Relaxed structures from a DFT study of Ta((CH3)3CN)(N(CH3)2) adsorbed on Si-terminated TaSi2(10-12)

They can include metastable forms and reference structures, such as a clean host or a free molecule. Learned potentials proposed many of the starting structures, and made any amorphous part.

A slab (C6H15N2Si60Ta28), relaxed in rev-vdW-DF2 with the first 45 atoms held:
111
Lattice="14.3049 0 0 -4.6427 10.6756 0 0 0 25" pbc="T T F"
Si 10.787 1.638 6
Si 6.519 2.264 6.038
Si -0.298 5.197 6
Si 9.74 5.822 6.038
Si 2.923 8.755 6
Si -1.344 9.381 6.038
Si 13.721 0.529 6.488
Si 2.636 4.087 6.488
Si 5.857 7.646 6.488
Ta 8.317 0.564 6.88
Si 4.068 1.101 6.86
Ta 11.538 4.123 6.88
Si 7.289 4.66 6.86
Ta 0.454 7.681 6.88
Si 10.509 8.218 6.86
Ta 0.257 3.004 7.31
Ta 3.478 6.563 7.31
Ta 6.698 10.121 7.31
Ta 1.67 0.107 7.74
Ta 4.891 3.665 7.74
Ta 8.112 7.224 7.74
Si 9.069 3.049 7.759
Si -2.015 6.607 7.759
Si 1.205 10.166 7.759
Si 12.182 1.921 8.132
Si 1.098 5.48 8.132
Si 4.319 9.038 8.132
Si 6.761 2.045 8.581
Si 2.493 2.671 8.62
Si 9.981 5.604 8.581
Si 5.714 6.229 8.62
Si -1.103 9.162 8.581
Si 8.935 9.788 8.62
Si 9.695 0.936 9.069
Si -1.389 4.494 9.069
Si 1.831 8.053 9.069
Si 0.042 1.508 9.442
Si 3.263 5.067 9.442
Si 6.483 8.625 9.442
Ta 4.291 0.971 9.461
Ta 7.512 4.53 9.461
Ta 10.733 8.088 9.461
Ta 10.536 3.411 9.891
Ta -0.548 6.97 9.891
Ta 2.672 10.528 9.891
Ta 11.941 0.519 10.315
Si 5.052 3.439 10.305
Ta 0.858 4.089 10.322
Si 8.271 7 10.308
Ta 4.088 7.612 10.29
Si -2.834 10.549 10.303
Si 8.166 2.326 10.727
Si 11.402 5.881 10.704
Si 0.293 9.43 10.709
Si 2.701 2.463 11.198
Si 12.778 3.086 11.176
Si 5.939 6.005 11.235
Si 1.693 6.624 11.155
Si 9.147 9.572 11.248
Si 4.92 10.191 11.178
Si 5.661 1.339 11.729
Si 8.863 4.921 11.716
Si -2.206 8.477 11.726
Ta 0.291 1.408 12.025
Ta 3.524 4.971 12.018
Ta 6.73 8.511 12.018
Si 2.482 9.011 11.963
Si 10.392 1.917 12.204
Si -0.683 5.478 12.23
Ta 3.265 0.268 12.4
Ta 6.533 3.789 12.382
Ta 9.771 7.343 12.386
Ta 11.122 4.466 12.843
Si 12.244 0.273 12.948
Ta 7.891 0.841 12.948
Si 4.333 7.421 12.929
Ta 0.105 8.034 12.89
Si 1.143 3.823 12.963
Si 4.039 2.712 13.211
Si 7.339 6.229 13.239
Si -3.734 9.781 13.248
Si 12.761 2.65 13.586
Si 8.857 3.31 13.605
Si 1.774 6.226 13.55
Si -2.212 6.866 13.622
Si 5.028 9.745 13.6
Si 0.672 10.426 13.756
Ta 2.667 8.818 14.517
N 6.712 0.244 14.752
H 6.669 2.924 15.465
H 5.034 2.256 15.727
H 5.39 8.118 16.01
C 6.644 0.845 16.145
H 8.727 1.493 16.107
C 6.069 2.261 16.105
N 3.297 7.849 16.154
H 4.875 6.482 16.506
H 1.289 7.316 16.613
C 4.652 7.562 16.604
H 0.072 10.588 16.578
C 8.058 0.878 16.73
H 3.843 10.54 16.796
H 2.497 6.046 16.939
C 2.314 7.138 16.972
C 1.085 10.647 17.011
H 6.06 2.683 17.122
H 1.485 9.628 17.115
H 8.034 1.309 17.742
H 4.777 7.838 17.668
H 5.64 0.401 18.02
H 2.374 7.467 18.027

A slab (C6H15N2Si60Ta28), relaxed in rev-vdW-DF2 with the first 45 atoms held:
111
Lattice="14.3049 0 0 -4.6427 10.6756 0 0 0 25" pbc="T T F"
Si 10.787 1.638 6
Si 6.519 2.264 6.038
Si -0.298 5.197 6
Si 9.74 5.822 6.038
Si 2.923 8.755 6
Si -1.344 9.381 6.038
Si 13.721 0.529 6.488
Si 2.636 4.087 6.488
Si 5.857 7.646 6.488
Ta 8.317 0.564 6.88
Si 4.068 1.101 6.86
Ta 11.538 4.123 6.88
Si 7.289 4.66 6.86
Ta 0.454 7.681 6.88
Si 10.509 8.218 6.86
Ta 0.257 3.004 7.31
Ta 3.478 6.563 7.31
Ta 6.698 10.121 7.31
Ta 1.67 0.107 7.74
Ta 4.891 3.665 7.74
Ta 8.112 7.224 7.74
Si 9.069 3.049 7.759
Si -2.015 6.607 7.759
Si 1.205 10.166 7.759
Si 12.182 1.921 8.132
Si 1.098 5.48 8.132
Si 4.319 9.038 8.132
Si 6.761 2.045 8.581
Si 2.493 2.671 8.62
Si 9.981 5.604 8.581
Si 5.714 6.229 8.62
Si -1.103 9.162 8.581
Si 8.935 9.788 8.62
Si 9.695 0.936 9.069
Si -1.389 4.494 9.069
Si 1.831 8.053 9.069
Si 0.042 1.508 9.442
Si 3.263 5.067 9.442
Si 6.483 8.625 9.442
Ta 4.291 0.971 9.461
Ta 7.512 4.53 9.461
Ta 10.733 8.088 9.461
Ta 10.536 3.411 9.891
Ta -0.548 6.97 9.891
Ta 2.672 10.528 9.891
Ta 11.942 0.514 10.309
Si 5.051 3.443 10.302
Ta 0.866 4.092 10.334
Si 8.264 6.995 10.308
Ta 4.085 7.604 10.307
Si -2.83 10.554 10.31
Si 8.18 2.328 10.702
Si 11.397 5.887 10.702
Si 0.295 9.428 10.719
Si 2.714 2.449 11.22
Si 12.779 3.087 11.18
Si 5.934 6.005 11.236
Si 1.7 6.663 11.171
Si 4.921 10.191 11.16
Si 9.135 9.569 11.255
Si 5.657 1.371 11.69
Si 8.862 4.916 11.727
Si -2.194 8.476 11.714
Ta 0.277 1.397 12.037
Ta 3.533 4.969 12.018
Ta 6.709 8.509 12.027
Si 2.493 9.018 11.983
Si 10.386 1.934 12.2
Si -0.671 5.473 12.233
Ta 3.305 0.241 12.401
Ta 6.538 3.784 12.385
Ta 9.766 7.347 12.379
Ta 7.908 0.898 12.823
Ta 11.126 4.471 12.845
Si 12.184 0.28 12.945
Ta 0.09 8.052 12.946
Si 1.161 3.736 12.957
Si 4.303 7.45 13.014
Si 4.129 2.684 13.235
Si 7.334 6.229 13.237
Si -3.71 9.775 13.238
Si 1.657 6.007 13.512
Si 12.722 2.63 13.585
Si 8.852 3.298 13.629
Si -2.247 6.883 13.596
Si 5.043 9.852 13.577
Si 0.867 10.527 13.668
Ta 2.627 8.964 14.578
N 1.362 7.217 14.775
H -0.864 5.653 15.412
H 0.574 4.652 15.761
C -0.005 5.53 16.088
H -0.846 8.142 16.143
C 0.86 6.79 16.155
H 4.812 8.504 16.409
N 3.075 9.732 16.365
H 2.712 5.702 16.534
H 6.151 0.445 16.641
C 0.041 7.931 16.761
H 0.636 8.852 16.84
C 4.361 9.355 16.947
H 5.075 10.2 16.905
C 2.091 6.473 17.017
C 7.108 0.159 17.094
H 7.772 1.045 17.084
H -0.402 5.311 17.091
H 2.701 7.369 17.185
H -0.296 7.654 17.772
H 1.773 6.09 17.998
H 4.239 9.052 18.004
H 2.288 10.554 18.15

A slab (C6H15N2Si60Ta28), relaxed in rev-vdW-DF2 with the first 45 atoms held:
111
Lattice="14.3049 0 0 -4.6427 10.6756 0 0 0 25" pbc="T T F"
Si 10.787 1.638 6
Si 6.519 2.264 6.038
Si -0.298 5.197 6
Si 9.74 5.822 6.038
Si 2.923 8.755 6
Si -1.344 9.381 6.038
Si 13.721 0.529 6.488
Si 2.636 4.087 6.488
Si 5.857 7.646 6.488
Ta 8.317 0.564 6.88
Si 4.068 1.101 6.86
Ta 11.538 4.123 6.88
Si 7.289 4.66 6.86
Ta 0.454 7.681 6.88
Si 10.509 8.218 6.86
Ta 0.257 3.004 7.31
Ta 3.478 6.563 7.31
Ta 6.698 10.121 7.31
Ta 1.67 0.107 7.74
Ta 4.891 3.665 7.74
Ta 8.112 7.224 7.74
Si 9.069 3.049 7.759
Si -2.015 6.607 7.759
Si 1.205 10.166 7.759
Si 12.182 1.921 8.132
Si 1.098 5.48 8.132
Si 4.319 9.038 8.132
Si 6.761 2.045 8.581
Si 2.493 2.671 8.62
Si 9.981 5.604 8.581
Si 5.714 6.229 8.62
Si -1.103 9.162 8.581
Si 8.935 9.788 8.62
Si 9.695 0.936 9.069
Si -1.389 4.494 9.069
Si 1.831 8.053 9.069
Si 0.042 1.508 9.442
Si 3.263 5.067 9.442
Si 6.483 8.625 9.442
Ta 4.291 0.971 9.461
Ta 7.512 4.53 9.461
Ta 10.733 8.088 9.461
Ta 10.536 3.411 9.891
Ta -0.548 6.97 9.891
Ta 2.672 10.528 9.891
Ta 11.938 0.506 10.312
Si 5.047 3.446 10.304
Ta 0.861 4.069 10.302
Si 8.266 7.001 10.302
Ta 4.072 7.63 10.288
Si -2.812 10.574 10.329
Si 8.173 2.326 10.692
Si 11.421 5.864 10.699
Si 0.313 9.433 10.708
Si 1.69 6.62 11.13
Si 9.206 9.584 11.074
Si 12.794 3.049 11.185
Si 4.914 10.169 11.159
Si 2.686 2.476 11.274
Si 5.922 6.039 11.268
Si -2.178 8.476 11.63
Si 5.675 1.37 11.695
Si 8.867 4.923 11.713
Ta 3.519 4.975 12.031
Ta 0.273 1.34 12.051
Ta 6.789 8.537 12.063
Si 10.319 1.959 12.158
Si -0.68 5.478 12.197
Si 2.523 9.032 12.203
Ta 3.375 0.243 12.359
Ta 6.54 3.801 12.368
Ta 9.751 7.342 12.386
Ta 7.916 0.905 12.832
Ta 11.127 4.418 12.812
Si 1.131 3.81 12.94
Si 4.384 7.446 12.922
Ta 0.019 8.037 12.947
Si 12.062 0.369 12.979
Si 4.18 2.656 13.223
Si 7.383 6.198 13.262
Si 9.275 9.653 13.438
Si 1.841 6.342 13.517
Si 12.752 2.632 13.614
Si 8.851 3.319 13.632
Si 5.01 9.872 13.592
Si 1.027 10.466 13.63
Si -2.389 6.67 13.68
Ta -2.627 9.344 14.214
N -1.319 7.689 14.707
H 3.63 0.807 15.737
H -0.998 5.118 15.675
H 0.624 5.869 15.706
N -2.861 10.453 15.85
C -1.011 7.258 16.138
H 2.235 1.824 16.17
C -0.369 5.869 16.179
H 0.877 8.339 16.184
C 2.692 0.824 16.305
H 9.572 9.606 16.383
H 11.287 6.457 16.478
H 0.012 0.707 16.552
C -4.07 10.435 16.669
C -0.063 8.286 16.756
H -0.516 9.286 16.772
C -2.326 7.19 16.928
H -2.821 8.169 16.961
H -0.24 5.56 17.227
H 2.921 0.69 17.379
H -3.813 10.319 17.738
H 0.177 7.998 17.79
H -2.124 6.872 17.961
